Relaxed structures from a DFT study of the CsCl-type NiAl(110) / Al-terminated θ-CuAl2(110) junction

They can include metastable forms and reference structures, such as a clean host or a free molecule. Learned potentials proposed many of the starting structures, and made any amorphous part.

The stack (74 Al, 24 Cu and 34 Ni atoms), relaxed in r2SCAN under constraints:
132
Lattice="8.474 0 0 -0.5651 9.5994 0 0 0 33" pbc="T T F"
Al 4.237 0 6.5
Ni 6.618 0.686 6.5
Al 0.525 1.371 6.5
Ni 2.905 2.057 6.5
Al 5.286 2.743 6.5
Ni 7.667 3.428 6.5
Al 1.574 4.114 6.5
Ni 3.954 4.8 6.5
Al 6.335 5.485 6.5
Ni 0.242 6.171 6.5
Al 2.623 6.857 6.5
Ni 5.004 7.542 6.5
Al 7.384 8.228 6.5
Ni 1.291 8.914 6.5
Ni 0 0 8.51
Al 2.381 0.686 8.51
Ni 4.762 1.371 8.51
Al 7.142 2.057 8.51
Ni 1.049 2.743 8.51
Al 3.43 3.428 8.51
Ni 5.811 4.114 8.51
Al -0.283 4.8 8.51
Ni 2.098 5.485 8.51
Al 4.479 6.171 8.51
Ni 6.86 6.857 8.51
Al 0.767 7.542 8.51
Ni 3.147 8.228 8.51
Al 5.528 8.914 8.51
Ni 6.605 0.678 10.515
Al 0.514 1.351 10.512
Ni 2.907 2.035 10.504
Al 5.285 2.743 10.49
Ni 7.667 3.428 10.529
Al 1.575 4.113 10.49
Ni 3.954 4.822 10.504
Al 6.347 5.506 10.512
Ni 0.256 6.179 10.515
Al 2.623 6.867 10.519
Ni 5.019 7.546 10.531
Al 7.385 8.228 10.526
Ni 1.276 8.91 10.531
Al 3.673 9.589 10.519
Al 2.38 0.647 12.538
Ni 4.805 1.393 12.506
Al 7.17 2.105 12.53
Ni 1.093 2.719 12.455
Al 3.431 3.428 12.481
Ni 5.768 4.137 12.455
Al 8.165 4.751 12.53
Ni 2.056 5.463 12.506
Al 4.481 6.209 12.538
Ni 3.148 8.228 12.528
Ni 6.89 6.882 12.568
Al 0.764 7.582 12.573
Al 5.532 8.874 12.573
Ni 7.88 9.573 12.568
Al 4.307 0.094 14.441
Ni 6.66 0.737 14.415
Ni 2.868 2.082 14.435
Ni 3.993 4.775 14.435
Ni 0.201 6.119 14.415
Al 2.554 6.763 14.441
Al 0.541 1.35 14.463
Al 5.306 2.75 14.507
Al 1.556 4.106 14.507
Al 6.32 5.506 14.462
Ni 4.896 7.522 14.764
Al 7.385 8.228 14.84
Ni 1.4 8.934 14.762
Al 7.668 3.43 15.871
Al 3.431 3.429 16.387
Cu 1.063 7.099 16.547
Al 3.148 8.229 16.519
Cu 5.234 9.359 16.547
Cu 7.771 1.043 16.617
Cu 1.327 2.362 16.598
Cu 5.534 4.496 16.598
Cu 7.562 5.818 16.617
Cu 3.487 1.015 16.66
Cu 3.374 5.843 16.66
Al 5.551 7.021 17.274
Al 0.744 9.438 17.271
Al 5.683 2.137 17.449
Al 1.178 4.723 17.448
Al 2.725 2.184 18.749
Al -0.073 2.302 18.716
Al 6.935 4.558 18.716
Al 4.137 4.675 18.749
Al -0.321 7.11 18.698
Al 6.618 9.35 18.698
Al 2.477 6.94 18.76
Al 3.82 9.518 18.76
Al 5.365 7.034 20.05
Al 0.933 9.425 20.049
Al 5.643 2.23 20.114
Al 1.22 4.63 20.114
Cu 7.809 1.023 20.817
Cu 1.373 2.222 20.849
Cu 3.431 3.43 20.786
Cu 5.49 4.638 20.849
Cu 7.528 5.836 20.817
Cu 3.149 8.23 20.779
Cu 1.091 7.042 20.85
Cu 5.207 9.418 20.85
Al 3.573 1.03 21.585
Al 7.669 3.43 21.585
Al 3.29 5.83 21.585
Al 7.386 8.23 21.585
Al 0.758 0.948 22.937
Al 6.387 1.113 22.937
Al 4.854 3.348 22.937
Al 2.009 3.512 22.937
Al 0.476 5.748 22.937
Al 6.105 5.912 22.937
Al 4.572 8.147 22.937
Al 1.726 8.312 22.937
Al 3.573 1.03 24.289
Al 7.669 3.43 24.289
Al 3.29 5.83 24.289
Al 7.386 8.23 24.289
Cu 1.384 2.23 25.044
Cu 5.479 4.63 25.044
Cu 1.101 7.03 25.044
Cu 5.197 9.43 25.044
Cu 7.81 1.03 25.074
Cu 3.432 3.43 25.074
Cu 7.527 5.83 25.074
Cu 3.149 8.23 25.074
Al 5.621 2.23 25.829
Al 1.242 4.63 25.829
Al 5.338 7.03 25.829
Al 0.96 9.43 25.829

The stack (73 Al, 24 Cu and 33 Ni atoms), relaxed in r2SCAN under constraints:
130
Lattice="8.474 0 0 -0.5651 9.5994 0 0 0 33" pbc="T T F"
Al 4.237 0 6.5
Ni 6.618 0.686 6.5
Al 0.525 1.371 6.5
Ni 2.905 2.057 6.5
Al 5.286 2.743 6.5
Ni 7.667 3.428 6.5
Al 1.574 4.114 6.5
Ni 3.954 4.8 6.5
Al 6.335 5.485 6.5
Ni 0.242 6.171 6.5
Al 2.623 6.857 6.5
Ni 5.004 7.542 6.5
Al 7.384 8.228 6.5
Ni 1.291 8.914 6.5
Ni 0 0 8.51
Al 2.381 0.686 8.51
Ni 4.762 1.371 8.51
Al 7.142 2.057 8.51
Ni 1.049 2.743 8.51
Al 3.43 3.428 8.51
Ni 5.811 4.114 8.51
Al -0.283 4.8 8.51
Ni 2.098 5.485 8.51
Al 4.479 6.171 8.51
Ni 6.86 6.857 8.51
Al 0.767 7.542 8.51
Ni 3.147 8.228 8.51
Al 5.528 8.914 8.51
Al 4.245 0.019 10.505
Ni 6.623 0.695 10.506
Al 0.532 1.38 10.513
Ni 2.919 2.059 10.54
Al 5.272 2.733 10.514
Ni 7.668 3.428 10.503
Al 1.589 4.123 10.514
Ni 3.942 4.797 10.541
Al 6.33 5.476 10.513
Ni 0.239 6.161 10.506
Al 2.616 6.837 10.505
Ni 5.004 7.531 10.534
Al 7.385 8.228 10.478
Ni 1.293 8.924 10.534
Ni 3.149 8.227 12.432
Al 7.131 2.121 12.513
Ni 1.107 2.77 12.48
Ni 5.756 4.086 12.48
Al -0.267 4.735 12.513
Ni 6.921 6.877 12.465
Al 0.779 7.575 12.517
Al 5.519 8.88 12.517
Ni 7.852 9.578 12.465
Al 2.37 0.643 12.57
Ni 4.746 1.374 12.585
Al 3.432 3.427 12.628
Ni 2.117 5.48 12.585
Al 4.493 6.212 12.57
Ni 6.637 0.723 14.348
Al 0.473 1.439 14.331
Al 6.392 5.415 14.331
Ni 0.227 6.134 14.347
Al 2.56 6.954 14.495
Al 3.74 9.499 14.495
Ni 2.87 1.869 14.602
Ni 3.995 4.984 14.602
Al 7.385 8.227 14.618
Al 5.247 2.713 14.687
Al 1.617 4.142 14.688
Ni 7.669 3.427 14.856
Al 5.125 6.902 16.028
Al 1.177 9.547 16.025
Cu 7.831 1.011 16.492
Cu 1.324 2.356 16.529
Cu 3.433 3.425 16.467
Cu 5.542 4.495 16.529
Cu 7.514 5.831 16.492
Cu 0.972 7.177 16.473
Cu 5.33 9.272 16.471
Cu 3.151 8.225 16.592
Al 3.919 1.143 17.066
Al 2.947 5.707 17.065
Al 7.668 3.421 17.306
Al 7.388 8.222 17.447
Al 0.756 1.011 18.611
Al 6.418 1.04 18.59
Al 4.86 3.315 18.596
Al 2.01 3.535 18.597
Al 0.452 5.809 18.59
Al 6.115 5.839 18.611
Al 4.597 8.099 18.623
Al 1.708 8.351 18.623
Al 3.579 1.034 19.868
Al 3.294 5.816 19.868
Al 7.674 3.425 19.996
Al 7.392 8.225 20.061
Cu 7.815 1.031 20.744
Cu 1.395 2.23 20.691
Cu 3.437 3.425 20.718
Cu 5.479 4.62 20.69
Cu 7.532 5.819 20.744
Cu 1.117 7.016 20.692
Cu 3.154 8.225 20.709
Cu 5.192 9.433 20.692
Al 5.626 2.225 21.474
Al 1.248 4.625 21.474
Al 5.344 7.025 21.474
Al 0.965 9.425 21.474
Al 2.812 2.143 22.826
Al -0.034 2.308 22.826
Al 6.908 4.543 22.826
Al 4.062 4.707 22.826
Al 2.529 6.943 22.826
Al -0.316 7.107 22.826
Al 6.625 9.342 22.826
Al 3.78 9.507 22.826
Al 5.626 2.225 24.178
Al 1.248 4.625 24.178
Al 5.344 7.025 24.178
Al 0.965 9.425 24.178
Cu 7.815 1.025 24.933
Cu 3.437 3.425 24.933
Cu 7.533 5.825 24.933
Cu 3.154 8.225 24.933
Cu 1.389 2.225 24.964
Cu 5.485 4.625 24.964
Cu 1.107 7.025 24.964
Cu 5.202 9.425 24.964
Al 3.578 1.025 25.718
Al 7.674 3.425 25.718
Al 3.296 5.825 25.718
Al 7.391 8.225 25.718

The stack (74 Al, 24 Cu and 34 Ni atoms), relaxed in r2SCAN under constraints:
132
Lattice="8.474 0 0 -0.5651 9.5994 0 0 0 33" pbc="T T F"
Al 4.237 0 6.5
Ni 6.618 0.686 6.5
Al 0.525 1.371 6.5
Ni 2.905 2.057 6.5
Al 5.286 2.743 6.5
Ni 7.667 3.428 6.5
Al 1.574 4.114 6.5
Ni 3.954 4.8 6.5
Al 6.335 5.485 6.5
Ni 0.242 6.171 6.5
Al 2.623 6.857 6.5
Ni 5.004 7.542 6.5
Al 7.384 8.228 6.5
Ni 1.291 8.914 6.5
Ni 0 0 8.51
Al 2.381 0.686 8.51
Ni 4.762 1.371 8.51
Al 7.142 2.057 8.51
Ni 1.049 2.743 8.51
Al 3.43 3.428 8.51
Ni 5.811 4.114 8.51
Al -0.283 4.8 8.51
Ni 2.098 5.485 8.51
Al 4.479 6.171 8.51
Ni 6.86 6.857 8.51
Al 0.767 7.542 8.51
Ni 3.147 8.228 8.51
Al 5.528 8.914 8.51
Ni 6.619 0.673 10.513
Al 0.521 1.365 10.502
Ni 2.905 2.055 10.544
Al 5.29 2.747 10.502
Ni 7.666 3.441 10.512
Al 1.585 4.126 10.517
Ni 3.961 4.8 10.514
Al 6.326 5.472 10.494
Ni 0.257 6.17 10.519
Al 2.624 6.858 10.521
Ni 4.99 7.543 10.518
Al 7.395 8.242 10.494
Ni 1.287 8.913 10.515
Al 3.661 9.585 10.519
Ni 6.856 6.859 12.39
Al 2.382 0.734 12.545
Ni 4.806 1.357 12.466
Al 7.143 2.057 12.5
Ni 1.004 2.753 12.465
Al 3.431 3.375 12.543
Ni 5.792 4.115 12.537
Al -0.263 4.855 12.544
Al 5.51 8.862 12.545
Ni -0.544 9.597 12.54
Ni 2.147 5.508 12.553
Al 4.465 6.217 12.558
Al 0.783 7.493 12.554
Ni 3.104 8.201 12.57
Al 4.205 0.032 14.448
Ni 6.56 0.654 14.419
Ni 7.722 3.469 14.422
Al 1.602 4.086 14.427
Ni 3.95 4.735 14.426
Al 6.27 5.596 14.386
Al 7.459 8.114 14.392
Ni 1.295 8.959 14.42
Al 0.447 1.358 14.604
Al 5.369 2.756 14.597
Al 2.627 6.854 14.835
Ni 5.047 7.697 14.907
Ni 0.211 6.001 14.98
Al 2.908 2.098 15.862
Al 7.119 4.474 16.49
Al 6.577 9.265 16.485
Cu 5.022 0.973 16.613
Cu 7.14 2.069 16.563
Cu 0.771 3.192 16.606
Cu 2.767 4.527 16.617
Cu 4.807 5.687 16.553
Cu 6.85 6.874 16.649
Cu 0.42 8.07 16.564
Cu 2.427 9.283 16.624
Al 0.789 5.781 17.422
Al 4.402 7.982 17.362
Al 0.91 0.855 17.496
Al 4.866 3.32 17.482
Al 3.634 0.955 18.741
Al 2.156 3.231 18.736
Al 3.391 5.746 18.742
Al 1.837 8.036 18.743
Al 6.447 0.852 18.774
Al 7.826 3.308 18.777
Al 6.196 5.62 18.771
Al 7.507 8.139 18.772
Al 4.935 3.29 20.142
Al 0.581 5.686 20.119
Al 4.651 8.082 20.088
Al 0.862 0.879 20.151
Cu 7.135 2.085 20.841
Cu 6.851 6.885 20.832
Cu 5.08 0.881 20.878
Cu 0.718 3.286 20.882
Cu 2.759 4.488 20.852
Cu 4.801 5.692 20.887
Cu 0.43 8.08 20.892
Cu 2.475 9.281 20.851
Al 2.899 2.085 21.628
Al 6.995 4.485 21.628
Al 2.616 6.885 21.628
Al 6.712 9.284 21.628
Al 0.085 2.003 22.98
Al 5.713 2.167 22.98
Al 4.18 4.402 22.98
Al 1.335 4.567 22.98
Al -0.198 6.802 22.98
Al 5.431 6.967 22.98
Al 3.898 9.202 22.98
Al 1.052 9.367 22.98
Al 2.899 2.085 24.332
Al 6.995 4.485 24.332
Al 2.616 6.885 24.332
Al 6.712 9.284 24.332
Cu 5.088 0.885 25.086
Cu 7.136 2.085 25.117
Cu 0.71 3.285 25.086
Cu 2.758 4.485 25.117
Cu 4.805 5.685 25.086
Cu 6.853 6.885 25.117
Cu 0.427 8.084 25.086
Cu 2.475 9.284 25.117
Al 0.851 0.885 25.872
Al 4.947 3.285 25.872
Al 0.568 5.685 25.872
Al 4.664 8.084 25.872

The stack (72 Al, 24 Cu and 32 Ni atoms), relaxed in r2SCAN under constraints:
128
Lattice="8.474 0 0 -0.5651 9.5994 0 0 0 33" pbc="T T F"
Al 4.237 0 6.5
Ni 6.618 0.686 6.5
Al 0.525 1.371 6.5
Ni 2.905 2.057 6.5
Al 5.286 2.743 6.5
Ni 7.667 3.428 6.5
Al 1.574 4.114 6.5
Ni 3.954 4.8 6.5
Al 6.335 5.485 6.5
Ni 0.242 6.171 6.5
Al 2.623 6.857 6.5
Ni 5.004 7.542 6.5
Al 7.384 8.228 6.5
Ni 1.291 8.914 6.5
Ni 0 0 8.51
Al 2.381 0.686 8.51
Ni 4.762 1.371 8.51
Al 7.142 2.057 8.51
Ni 1.049 2.743 8.51
Al 3.43 3.428 8.51
Ni 5.811 4.114 8.51
Al -0.283 4.8 8.51
Ni 2.098 5.485 8.51
Al 4.479 6.171 8.51
Ni 6.86 6.857 8.51
Al 0.767 7.542 8.51
Ni 3.147 8.228 8.51
Al 5.528 8.914 8.51
Al 4.235 0.002 10.473
Ni 6.617 0.723 10.499
Al 0.533 1.405 10.509
Ni 2.914 2.062 10.527
Al 5.28 2.752 10.532
Ni 7.661 3.444 10.532
Al 1.574 4.114 10.542
Ni 3.961 4.784 10.532
Al 6.342 5.477 10.532
Ni 0.234 6.166 10.527
Al 2.614 6.823 10.509
Ni 5.004 7.505 10.499
Al 7.386 8.226 10.473
Ni 1.291 8.914 10.534
Ni 8.445 0.014 12.417
Ni 3.176 8.213 12.417
Al 5.528 8.914 12.417
Ni 4.706 1.311 12.517
Al 7.102 2.051 12.536
Al 4.521 6.176 12.536
Ni 6.916 6.917 12.517
Al 2.347 0.64 12.557
Ni 1.03 2.768 12.584
Al 3.413 3.396 12.578
Ni 5.812 4.114 12.562
Al -0.265 4.833 12.579
Ni 2.118 5.46 12.584
Al 0.801 7.589 12.557
Al 0.401 1.405 14.44
Al 2.749 6.821 14.44
Al 7.17 8.414 14.447
Al 3.881 9.415 14.448
Ni 2.952 1.848 14.508
Al 5.293 2.57 14.545
Ni 7.58 3.461 14.525
Ni 4.043 4.765 14.525
Al 6.33 5.657 14.545
Ni 0.195 6.387 14.512
Al 1.575 4.114 14.766
Al 1.288 8.906 15.434
Cu 5.528 8.916 16.331
Cu 5.812 4.114 16.378
Cu 8.272 0.18 16.527
Cu 3.544 3.258 16.454
Cu 8.081 4.966 16.454
Cu 3.351 8.046 16.525
Cu 1.632 1.765 16.557
Cu 1.515 6.465 16.559
Al 7.642 2.541 16.817
Al 3.977 5.684 16.819
Al 4.011 0.876 16.914
Al 7.606 7.348 16.908
Al 6.704 0.57 18.472
Al 5.145 2.876 18.459
Al 6.478 5.353 18.459
Al 4.918 7.66 18.471
Al 1.126 0.438 18.584
Al 2.313 2.996 18.582
Al 0.836 5.236 18.583
Al 2.024 7.795 18.583
Al 3.893 0.534 19.741
Al 8 2.902 19.712
Al 3.624 5.33 19.712
Al 7.731 7.699 19.737
Cu 5.812 4.116 20.547
Cu 5.529 8.915 20.547
Cu 8.13 0.514 20.615
Cu 1.713 1.723 20.63
Cu 3.777 2.924 20.627
Cu 7.847 5.308 20.627
Cu 1.436 6.509 20.63
Cu 3.493 7.718 20.614
Al 5.953 1.716 21.354
Al 1.575 4.116 21.354
Al 5.671 6.516 21.354
Al 1.292 8.916 21.354
Al 3.139 1.634 22.706
Al 0.293 1.799 22.706
Al 7.235 4.034 22.706
Al 4.389 4.198 22.706
Al 2.856 6.434 22.706
Al 0.011 6.598 22.706
Al 6.952 8.833 22.706
Al 4.107 8.998 22.706
Al 5.953 1.716 24.058
Al 1.575 4.116 24.058
Al 5.671 6.516 24.058
Al 1.292 8.916 24.058
Cu 8.142 0.516 24.813
Cu 1.716 1.716 24.843
Cu 3.764 2.916 24.813
Cu 5.812 4.116 24.843
Cu 7.86 5.316 24.813
Cu 1.434 6.516 24.843
Cu 3.481 7.716 24.813
Cu 5.529 8.916 24.843
Al 3.905 0.516 25.598
Al 8.001 2.916 25.598
Al 3.623 5.316 25.598
Al 7.718 7.716 25.598

The stack (74 Al, 24 Cu and 34 Ni atoms), relaxed in r2SCAN under constraints:
132
Lattice="8.474 0 0 -0.5651 9.5994 0 0 0 33" pbc="T T F"
Al 4.237 0 6.5
Ni 6.618 0.686 6.5
Al 0.525 1.371 6.5
Ni 2.905 2.057 6.5
Al 5.286 2.743 6.5
Ni 7.667 3.428 6.5
Al 1.574 4.114 6.5
Ni 3.954 4.8 6.5
Al 6.335 5.485 6.5
Ni 0.242 6.171 6.5
Al 2.623 6.857 6.5
Ni 5.004 7.542 6.5
Al 7.384 8.228 6.5
Ni 1.291 8.914 6.5
Ni 0 0 8.51
Al 2.381 0.686 8.51
Ni 4.762 1.371 8.51
Al 7.142 2.057 8.51
Ni 1.049 2.743 8.51
Al 3.43 3.428 8.51
Ni 5.811 4.114 8.51
Al -0.283 4.8 8.51
Ni 2.098 5.485 8.51
Al 4.479 6.171 8.51
Ni 6.86 6.857 8.51
Al 0.767 7.542 8.51
Ni 3.147 8.228 8.51
Al 5.528 8.914 8.51
Ni 6.605 0.681 10.547
Al 0.518 1.363 10.521
Ni 2.887 2.036 10.514
Al 5.281 2.732 10.515
Ni 7.654 3.409 10.519
Al 1.562 4.105 10.508
Ni 3.95 4.799 10.494
Al 6.345 5.484 10.495
Ni 0.255 6.182 10.529
Al 2.627 6.883 10.511
Ni 5.026 7.568 10.471
Al 7.395 8.232 10.52
Al 3.668 9.597 10.522
Ni 1.304 8.924 10.557
Al 4.489 6.235 12.411
Ni 4.734 1.348 12.534
Ni 1.046 2.714 12.547
Al 3.424 3.411 12.464
Ni 5.828 4.123 12.504
Al -0.278 4.791 12.505
Ni 2.095 5.506 12.476
Ni 6.85 6.836 12.512
Ni -0.545 9.587 12.528
Al 2.381 0.669 12.613
Al 7.133 2.016 12.561
Al 0.766 7.546 12.567
Ni 3.148 8.292 12.588
Al 5.522 8.951 12.566
Ni 3.934 4.905 14.232
Ni 4.938 7.514 14.392
Al 0.579 1.41 14.513
Ni 3.032 2.149 14.483
Al 5.349 2.734 14.488
Ni 7.684 3.448 14.461
Al 1.645 4.098 14.526
Ni 0.252 6.068 14.492
Al 2.582 6.892 14.541
Al 7.264 8.13 14.467
Al 6.279 5.476 14.647
Ni 1.098 8.806 14.722
Al 3.617 9.567 14.809
Al 4.078 4.347 16.413
Al -0.191 4.594 16.452
Cu 2.189 0.91 16.556
Cu 4.052 6.791 16.608
Cu 5.953 8.176 16.624
Al -0.449 9.378 16.611
Cu 4.288 1.941 16.67
Cu 6.283 3.347 16.735
Cu 1.928 5.633 16.688
Cu -0.071 2.161 16.778
Cu -0.239 6.993 16.757
Al 2.025 8.144 17.172
Al 6.288 0.887 17.508
Al 2.051 3.196 17.563
Al 6.106 5.775 17.649
Al 3.584 0.778 18.771
Al 4.844 3.298 18.835
Al 3.358 5.601 18.812
Al 0.53 5.797 18.848
Al 4.57 8.135 18.766
Al 0.787 1.017 18.873
Al 7.641 3.301 18.874
Al 7.354 8.07 18.857
Al 1.803 8.109 20.07
Al 6.41 0.893 20.214
Al 2.068 3.303 20.219
Al 6.133 5.698 20.261
Cu 2.202 0.873 20.941
Cu 4.229 2.085 20.921
Cu -0.135 4.508 20.904
Cu 1.92 5.72 20.938
Cu 3.954 6.911 20.9
Cu -0.416 9.292 20.897
Cu 6.276 3.289 20.974
Cu 5.994 8.107 20.966
Al 0.003 2.099 21.69
Al 4.099 4.499 21.69
Al -0.279 6.899 21.69
Al 3.816 9.299 21.69
Al 5.663 2.017 23.042
Al 2.817 2.182 23.042
Al 1.284 4.417 23.042
Al 6.913 4.582 23.042
Al 5.38 6.817 23.042
Al 2.535 6.981 23.042
Al 1.002 9.217 23.042
Al 6.631 9.381 23.042
Al 0.003 2.099 24.394
Al 4.099 4.499 24.394
Al -0.279 6.899 24.394
Al 3.816 9.299 24.394
Cu 2.192 0.9 25.149
Cu 6.288 3.299 25.149
Cu 1.91 5.699 25.149
Cu 6.005 8.099 25.149
Cu 4.24 2.099 25.179
Cu -0.138 4.499 25.179
Cu 3.958 6.899 25.179
Cu -0.421 9.299 25.179
Al 6.429 0.9 25.934
Al 2.051 3.299 25.934
Al 6.147 5.699 25.934
Al 1.768 8.099 25.934

The stack (75 Al, 24 Cu and 35 Ni atoms), relaxed in r2SCAN under constraints:
134
Lattice="8.474 0 0 -0.5651 9.5994 0 0 0 33" pbc="T T F"
Al 4.237 0 6.5
Ni 6.618 0.686 6.5
Al 0.525 1.371 6.5
Ni 2.905 2.057 6.5
Al 5.286 2.743 6.5
Ni 7.667 3.428 6.5
Al 1.574 4.114 6.5
Ni 3.954 4.8 6.5
Al 6.335 5.485 6.5
Ni 0.242 6.171 6.5
Al 2.623 6.857 6.5
Ni 5.004 7.542 6.5
Al 7.384 8.228 6.5
Ni 1.291 8.914 6.5
Ni 0 0 8.51
Al 2.381 0.686 8.51
Ni 4.762 1.371 8.51
Al 7.142 2.057 8.51
Ni 1.049 2.743 8.51
Al 3.43 3.428 8.51
Ni 5.811 4.114 8.51
Al -0.283 4.8 8.51
Ni 2.098 5.485 8.51
Al 4.479 6.171 8.51
Ni 6.86 6.857 8.51
Al 0.767 7.542 8.51
Ni 3.147 8.228 8.51
Al 5.528 8.914 8.51
Al 4.237 0 10.527
Ni 6.619 0.694 10.511
Al 0.525 1.367 10.522
Ni 2.911 2.047 10.524
Al 5.286 2.746 10.515
Ni 7.657 3.432 10.506
Al 1.566 4.092 10.513
Ni 3.955 4.789 10.513
Al 6.326 5.476 10.501
Ni 0.242 6.166 10.538
Al 2.625 6.86 10.502
Ni 5 7.551 10.509
Al 7.401 8.256 10.497
Ni 1.303 8.917 10.516
Ni 6.837 6.898 12.411
Al 2.384 0.683 12.545
Ni 4.781 1.394 12.525
Al 7.151 2.098 12.518
Ni 1.018 2.704 12.543
Al 3.423 3.388 12.542
Al -0.279 4.836 12.547
Ni 2.133 5.465 12.459
Al 4.47 6.188 12.528
Al 0.765 7.497 12.541
Al 5.527 8.918 12.517
Ni 0.019 0.009 12.567
Ni 5.796 4.124 12.551
Ni 3.126 8.195 12.555
Ni 6.582 0.761 14.397
Al 1.525 4.053 14.417
Al 6.296 5.625 14.376
Ni 7.631 3.533 14.522
Ni 3.885 4.731 14.478
Al 2.646 6.798 14.517
Al 7.469 8.148 14.479
Ni 1.316 8.877 14.474
Al 3.721 9.575 14.482
Ni 2.931 1.958 14.579
Al 5.285 2.786 14.65
Ni 5.085 7.652 14.588
Al 0.481 1.375 14.73
Ni 0.271 5.993 15.472
Al 2.63 0.173 16.528
Al 6.363 9.504 16.497
Al 6.838 4.695 16.605
Al 2.487 4.921 16.604
Cu 4.562 5.99 16.615
Cu 4.779 1.198 16.734
Cu 6.916 2.299 16.683
Cu 6.626 7.12 16.728
Cu 0.483 3.607 16.774
Cu 0.113 8.463 16.793
Cu 2.233 7.302 16.882
Cu 2.624 2.508 16.971
Al 4.333 8.327 17.589
Al 4.722 3.581 17.66
Al 0.492 1.265 17.795
Al 0.258 6.087 17.874
Al 6.224 1.134 18.925
Al 5.924 5.937 18.921
Al 3.421 1.297 18.994
Al 1.821 3.632 19.008
Al 7.509 3.63 18.983
Al 3.138 6.132 18.975
Al 1.504 8.441 18.995
Al 7.177 8.456 18.957
Al 4.707 3.629 20.34
Al 4.411 8.424 20.289
Al 0.574 1.217 20.409
Al 0.303 6.022 20.459
Cu 2.778 0.021 21.05
Cu 4.833 1.215 21.086
Cu 6.868 2.417 21.063
Cu 0.444 3.62 21.126
Cu 2.51 4.821 21.058
Cu 4.549 6.027 21.089
Cu 6.578 7.223 21.055
Cu 0.149 8.426 21.128
Al 7.016 0.023 21.846
Al 2.638 2.422 21.846
Al 6.734 4.822 21.846
Al 2.356 7.222 21.846
Al 1.357 0.105 23.198
Al 8.298 2.34 23.198
Al 5.452 2.505 23.198
Al 3.92 4.74 23.198
Al 1.074 4.905 23.198
Al 8.015 7.14 23.198
Al 5.17 7.304 23.198
Al 3.637 9.54 23.198
Al 7.016 0.023 24.55
Al 2.638 2.422 24.55
Al 6.734 4.822 24.55
Al 2.356 7.222 24.55
Cu 2.779 0.023 25.335
Cu 4.827 1.222 25.305
Cu 6.875 2.422 25.335
Cu 0.449 3.622 25.305
Cu 2.497 4.822 25.335
Cu 4.545 6.022 25.305
Cu 6.593 7.222 25.335
Cu 0.166 8.422 25.305
Al 0.59 1.222 26.09
Al 4.686 3.622 26.09
Al 0.308 6.022 26.09
Al 4.404 8.422 26.09

One of the parted halves (35 Al and 35 Ni atoms), relaxed in r2SCAN with the first 28 atoms held:
70
Lattice="8.474 0 0 -0.5651 9.5994 0 0 0 33" pbc="T T F"
Al 4.237 0 6.5
Ni 6.618 0.686 6.5
Al 0.525 1.371 6.5
Ni 2.905 2.057 6.5
Al 5.286 2.743 6.5
Ni 7.667 3.428 6.5
Al 1.574 4.114 6.5
Ni 3.954 4.8 6.5
Al 6.335 5.485 6.5
Ni 0.242 6.171 6.5
Al 2.623 6.857 6.5
Ni 5.004 7.542 6.5
Al 7.384 8.228 6.5
Ni 1.291 8.914 6.5
Ni 0 0 8.51
Al 2.381 0.686 8.51
Ni 4.762 1.371 8.51
Al 7.142 2.057 8.51
Ni 1.049 2.743 8.51
Al 3.43 3.428 8.51
Ni 5.811 4.114 8.51
Al -0.283 4.8 8.51
Ni 2.098 5.485 8.51
Al 4.479 6.171 8.51
Ni 6.86 6.857 8.51
Al 0.767 7.542 8.51
Ni 3.147 8.228 8.51
Al 5.528 8.914 8.51
Al 4.237 0 10.509
Ni 6.618 0.686 10.522
Al 0.524 1.371 10.509
Ni 2.905 2.057 10.522
Al 5.286 2.743 10.509
Ni 7.667 3.428 10.522
Al 1.574 4.114 10.509
Ni 3.954 4.8 10.522
Al 6.335 5.485 10.509
Ni 0.242 6.171 10.522
Al 2.623 6.857 10.509
Ni 5.003 7.542 10.522
Al 7.384 8.228 10.509
Ni 1.291 8.914 10.522
Ni 0 0 12.491
Al 2.381 0.686 12.537
Ni 4.761 1.372 12.491
Al 7.142 2.057 12.536
Ni 1.049 2.743 12.491
Al 3.43 3.428 12.536
Ni 5.81 4.114 12.491
Al -0.283 4.8 12.536
Ni 2.098 5.485 12.491
Al 4.479 6.171 12.536
Ni 6.859 6.857 12.491
Al 0.766 7.542 12.537
Ni 3.147 8.228 12.492
Al 5.528 8.914 12.537
Ni 6.618 0.686 14.421
Ni 2.905 2.058 14.421
Ni 7.667 3.428 14.422
Ni 3.954 4.8 14.422
Ni 0.241 6.17 14.421
Ni 5.003 7.542 14.421
Ni 1.291 8.914 14.421
Al 4.237 0 14.611
Al 0.524 1.371 14.611
Al 5.286 2.743 14.611
Al 1.573 4.114 14.611
Al 6.335 5.485 14.611
Al 2.622 6.856 14.611
Al 7.384 8.228 14.611
